Relaxed crystal structures

V9O10 (P-1), relaxed in r2SCAN+U:
{"group": "P-1", "cell": {"a": 5.119, "b": 6.795, "c": 6.125, "alpha": 78.4, "beta": 73.06, "gamma": 76.14}, "sites": [["V", "1b", 0, 0, 0.5], ["V", "2i", 0.6239, 0.7998, 0.3935], ["V", "2i", 0.1976, 0.6087, 0.7982], ["V", "2i", 0.4023, 0.1922, 0.0955], ["V", "2i", 0.8035, 0.3887, 0.7059], ["O", "2i", 0.3316, 0.8897, 0.2222], ["O", "2i", 0.326, 0.8979, 0.6736], ["O", "2i", 0.1052, 0.3116, 0.8919], ["O", "2i", 0.1038, 0.3034, 0.4013], ["O", "1e", 0.5, 0.5, 0], ["O", "1h", 0.5, 0.5, 0.5]]}

Fe3V2O8 (P-1), relaxed in r2SCAN+U:
{"group": "P-1", "cell": {"a": 5.82, "b": 5.831, "c": 5.834, "alpha": 119.49, "beta": 90.46, "gamma": 119.08}, "sites": [["Fe", "1a", 0, 0, 0], ["Fe", "2i", 0.1262, 0.7689, 0.3879], ["V", "1e", 0.5, 0.5, 0], ["V", "1h", 0.5, 0.5, 0.5], ["O", "2i", 0.2495, 0.0371, 0.7741], ["O", "2i", 0.2533, 0.0363, 0.265], ["O", "2i", 0.2533, 0.4907, 0.2505], ["O", "2i", 0.2743, 0.491, 0.7327]]}

Fe2VO4 (P21), relaxed in r2SCAN+U:
{"group": "P2_1", "cell": {"a": 3.112, "b": 10.096, "c": 4.902, "beta": 90.57}, "sites": [["Fe", "2a", 0.2422, 0, 0.1796], ["Fe", "2a", 0.2534, 0.6868, 0.3089], ["V", "2a", 0.235, 0.3421, 0.2579], ["O", "2a", 0.2335, 0.7898, 0.9811], ["O", "2a", 0.2379, 0.1613, 0.4631], ["O", "2a", 0.2573, 0.5217, 0.0888], ["O", "2a", 0.2813, 0.878, 0.4876]]}
